Relaxed surfaces of Ga4As2S3 (Cmc21)

Miller indices refer to the conventional cell with roughly a = 19.0 Å, b = 6.7 Å, c = 6.3 Å. A slab's termination, or an adsorbate's site, needn't be the most stable one. Unless it was free, the lattice is the bulk crystal's, which may come from another functional.

A (110) slab (8 As, 16 Ga and 12 S atoms), relaxed in r2SCAN+rVV10 with the first 14 atoms held:
36
Lattice="6.3338 0 0 0 10.0902 0 0 0 25.6173" pbc="T T F"
S 0.766 7.643 10.622
Ga 3.108 7.663 10.565
S 3.914 9.682 10.979
As 0.812 3.876 11.953
Ga 3.237 3.923 12.025
Ga 0.071 6.167 12.25
As 3.979 6.214 12.322
S 0.747 0.408 13.296
S 3.933 2.447 13.653
Ga 6.275 2.427 13.71
As 0.812 6.955 14.424
Ga 3.237 6.964 14.509
S 3.933 9.134 14.852
Ga 6.275 9.185 14.884
S 0.7 8.32 7.086
S 3.934 0.488 7.261
As 0.736 4.588 7.777
Ga 5.924 9.994 7.925
S 3.949 6.842 8.529
Ga 2.928 4.818 8.616
Ga 0.027 6.769 8.562
Ga 3.123 0.866 9.322
S 0.786 1.038 9.482
Ga 0.106 3.249 9.697
As 4.004 3.1 9.875
Ga 3.086 3.119 15.711
S 0.752 3.197 15.745
As 4.004 5.342 16.164
Ga 0.118 5.389 16.172
S 0.77 9.801 16.99
Ga 3.168 9.814 16.971
S 3.849 1.816 17.328
Ga 2.99 6.543 17.983
Ga 6.147 8.061 18.13
As 0.758 5.894 18.486
As 3.937 8.52 18.908

A (010) slab (16 As, 32 Ga and 24 S atoms), relaxed in r2SCAN+rVV10:
72
Lattice="6.3338 0 0 0 19.0333 0 0 0 25.226" pbc="T T F"
As 0.727 5.791 6.678
As 0.727 13.243 6.678
S 0.746 1.872 6.911
S 0.746 17.161 6.911
S 0.651 9.517 7.083
S 4.145 0 7.443
Ga 2.828 1.745 7.446
Ga 2.828 17.288 7.446
Ga 2.906 5.719 7.548
Ga 2.906 13.314 7.548
Ga 0.199 3.796 7.967
Ga 0.199 15.237 7.967
Ga 0.032 7.642 8.105
S 3.95 7.643 8.137
Ga 0.032 11.391 8.105
S 3.95 11.39 8.137
As 4.063 3.698 8.164
As 4.063 15.335 8.164
As 0.846 3.742 10.344
S 0.79 7.716 10.329
Ga 3.124 7.759 10.326
S 0.79 11.317 10.329
Ga 3.124 11.274 10.326
As 0.846 15.292 10.344
S 0.759 0 10.463
Ga 3.271 3.767 10.499
Ga 3.271 15.266 10.499
Ga 0.116 5.795 11.4
S 3.952 9.517 11.374
Ga 0.116 13.239 11.4
Ga 0 1.793 11.528
S 3.983 1.822 11.512
As 4.025 5.829 11.516
As 4.025 13.204 11.516
Ga 0 17.241 11.528
S 3.983 17.211 11.512
S 0.816 1.822 13.713
Ga 3.166 1.793 13.698
As 0.858 5.829 13.71
As 0.858 13.204 13.71
S 0.816 17.211 13.713
Ga 3.166 17.241 13.698
Ga 3.283 5.795 13.826
Ga 3.283 13.239 13.826
S 0.785 9.517 13.852
Ga 0.104 3.767 14.727
Ga 0.104 15.266 14.727
S 3.926 0 14.763
As 4.013 3.742 14.882
S 3.957 7.716 14.897
Ga 6.291 7.759 14.9
S 3.957 11.317 14.897
Ga 6.291 11.274 14.9
As 4.013 15.292 14.882
As 0.896 3.698 17.062
S 0.783 7.643 17.089
Ga 3.199 7.642 17.121
S 0.783 11.39 17.089
Ga 3.199 11.391 17.121
As 0.896 15.335 17.062
Ga 3.366 3.796 17.259
Ga 3.366 15.237 17.259
Ga 6.072 5.719 17.678
Ga 6.072 13.314 17.678
S 0.979 0 17.783
Ga 5.995 1.745 17.78
Ga 5.995 17.288 17.78
S 3.818 9.517 18.143
S 3.913 1.872 18.315
S 3.913 17.161 18.315
As 3.894 5.791 18.548
As 3.894 13.243 18.548

A (110) slab (8 As, 16 Ga and 12 S atoms), relaxed in r2SCAN+rVV10:
36
Lattice="6.3338 0 0 0 10.0902 0 0 0 25.7588" pbc="T T F"
S 0.817 0.922 6.793
As 3.953 3.244 7.266
Ga 2.91 1.103 7.455
Ga 6.17 2.589 7.813
S 0.769 7.491 8.01
S 4.15 9.46 8
Ga 2.848 7.794 8.529
Ga 3.29 3.882 9.514
As 0.853 3.879 9.577
Ga 0.112 6.21 9.727
As 4.018 6.189 9.901
S 0.759 0.439 10.867
S 3.986 2.494 11.261
Ga 6.33 2.469 11.366
As 0.852 6.933 11.946
Ga 3.277 6.925 12.101
S 3.977 9.116 12.352
Ga 6.325 9.153 12.435
Ga 3.158 3.166 13.324
S 0.81 3.203 13.407
Ga 0.11 5.394 13.658
As 4.019 5.387 13.812
Ga 3.163 9.85 14.393
S 0.819 9.826 14.498
S 3.926 1.79 14.892
As 0.851 6.13 15.858
Ga 3.278 6.11 16.032
Ga 0.123 8.437 16.244
As 4.02 8.441 16.182
Ga 6.014 4.525 17.23
S 3.936 4.828 17.749
S 0.983 2.86 17.759
Ga 3.003 9.73 17.946
Ga 6.077 1.126 18.304
As 0.786 9.075 18.493
S 3.983 1.307 18.966

A (100) slab (8 As, 16 Ga and 12 S atoms), relaxed in r2SCAN+rVV10 with the first 14 atoms held:
36
Lattice="6.3338 0 0 0 6.7069 0 0 0 31.0608" pbc="T T F"
As 0.812 1.115 12.491
Ga 3.237 1.198 12.511
Ga 0.071 5.509 12.511
As 3.979 5.592 12.491
Ga 0.071 2.156 14.554
As 3.979 2.239 14.574
As 0.812 4.468 14.574
Ga 3.237 4.551 14.554
S 0.766 1.111 16.487
Ga 3.108 1.064 16.524
S 3.933 5.596 16.487
Ga 6.275 5.643 16.524
S 3.914 2.125 18.291
S 0.747 4.581 18.291
S 3.614 2.118 6.368
S 0.447 4.589 6.368
Ga 5.242 3.295 7.293
Ga 2.075 3.412 7.293
S 0.481 1.84 8.439
S 3.648 4.867 8.439
Ga 6.313 2.345 10.536
Ga 3.146 4.362 10.536
S 3.955 2.181 10.607
S 0.788 4.526 10.607
Ga 3.126 1.059 20.06
Ga 6.293 5.648 20.06
S 0.782 1.123 20.161
S 3.949 5.584 20.161
As 3.996 2.233 22.028
As 0.829 4.473 22.028
Ga 0.1 2.136 22.153
Ga 3.267 4.571 22.153
Ga 2.984 0.809 23.692
Ga 6.151 5.897 23.692
As 0.749 1.29 24.356
As 3.916 5.417 24.356

A (310) slab (12 As, 24 Ga and 18 S atoms), relaxed in r2SCAN+rVV10:
54
Lattice="6.3338 0 0 0 13.8484 0 0 0 27.3069" pbc="T T F"
S 3.932 11.985 6.792
Ga 5.944 11.763 7.525
As 3.886 1.86 7.569
S 0.781 9.931 7.674
S 0.92 13.582 7.904
Ga 6.075 1.591 8.315
As 3.883 5.67 8.351
Ga 3.28 13.485 8.362
Ga 6.09 5.421 9.084
Ga 3.381 3.469 9.321
As 0.909 3.353 9.454
S 3.963 9.308 9.584
Ga 6.292 9.343 9.668
Ga 3.336 7.145 10.192
As 0.882 7.183 10.26
S 3.889 12.98 10.452
Ga 3.143 10.967 10.994
S 0.794 10.948 11.13
S 3.981 2.905 11.529
Ga 6.311 2.896 11.696
S 0.79 0.903 12.204
Ga 0.103 6.571 12.494
As 4.014 6.614 12.473
Ga 3.161 4.422 13.084
S 0.814 4.485 13.16
As 4.009 10.477 13.23
Ga 0.1 10.409 13.268
Ga 3.266 8.311 14.039
S 3.981 0.388 14.147
As 0.842 8.243 14.077
Ga 6.328 0.45 14.223
As 0.847 12.107 14.834
Ga 3.27 12.149 14.813
S 3.957 3.97 15.103
Ga 3.144 1.976 15.611
S 0.814 1.967 15.778
S 3.961 7.773 16.176
Ga 6.31 7.754 16.312
S 0.722 5.74 16.855
As 4.048 11.538 17.047
Ga 0.169 11.576 17.115
Ga 3.125 9.378 17.639
S 0.796 9.412 17.723
As 4.076 1.519 17.852
Ga 0.214 1.404 17.986
Ga 2.923 13.299 18.223
Ga 0.113 5.236 18.945
Ga 2.908 3.281 18.992
As 0.716 13.051 18.956
S 4.087 5.139 19.403
S 3.948 8.79 19.633
As 0.72 3.012 19.738
Ga 2.777 6.958 19.782
S 0.766 6.735 20.515

A (110) slab (16 As, 32 Ga and 24 S atoms), relaxed in r2SCAN+rVV10 with the first 28 atoms held:
72
Lattice="6.3338 0 0 0 20.1804 0 0 0 26.9596" pbc="T T F"
Ga 0.071 3.127 11.108
Ga 0.071 13.217 11.108
As 3.979 3.135 11.193
As 3.979 13.225 11.193
Ga 3.108 7.663 11.908
Ga 3.108 17.753 11.908
S 0.766 7.643 11.965
S 0.766 17.733 11.965
S 3.914 9.682 12.322
S 3.914 19.772 12.322
As 0.812 3.876 13.296
As 0.812 13.966 13.296
Ga 3.237 3.923 13.368
Ga 3.237 14.013 13.368
Ga 0.071 6.167 13.592
Ga 0.071 16.258 13.592
As 3.979 6.214 13.664
As 3.979 16.304 13.664
S 0.747 0.408 14.638
S 0.747 10.498 14.638
S 3.933 2.447 14.995
S 3.933 12.537 14.995
Ga 6.275 2.427 15.052
Ga 6.275 12.517 15.052
As 0.812 6.955 15.766
As 0.812 17.045 15.766
Ga 3.237 6.964 15.852
Ga 3.237 17.054 15.852
As 0.761 1.507 6.708
As 3.916 4.156 7.122
Ga 2.963 1.989 7.49
Ga 6.143 3.488 7.612
S 0.647 18.3 8.313
S 0.699 8.324 8.385
S 3.928 0.264 8.641
S 3.924 10.597 8.595
Ga 6.328 0.214 8.656
Ga 5.921 10.009 9.213
As 0.676 14.639 9.199
As 0.851 4.702 9.42
Ga 3.301 4.683 9.435
S 3.931 6.875 9.863
Ga 6.267 6.885 9.919
Ga 2.882 14.938 9.939
Ga 6.328 16.88 9.903
S 3.916 16.954 9.868
Ga 3.104 0.9 10.742
S 0.765 0.953 10.748
Ga 3.134 10.975 10.674
S 0.779 11.047 10.837
S 3.946 9.133 16.123
S 3.932 19.228 16.212
Ga 6.27 19.281 16.218
Ga 6.301 9.206 16.286
Ga 6.049 5.242 17.021
Ga 3.1 13.296 17.041
S 0.749 3.226 17.091
Ga 3.162 3.3 17.056
S 0.764 13.305 17.097
Ga 0.134 15.497 17.525
As 4.018 15.478 17.54
Ga 2.754 10.171 17.747
As 3.842 5.541 17.76
S 0.761 19.916 18.319
Ga 3.161 19.966 18.304
S 0.757 9.584 18.365
S 3.814 1.88 18.646
S 3.866 11.857 18.574
Ga 2.976 16.692 19.347
Ga 6.13 18.192 19.469
As 0.749 16.024 19.837
As 3.927 18.674 20.252
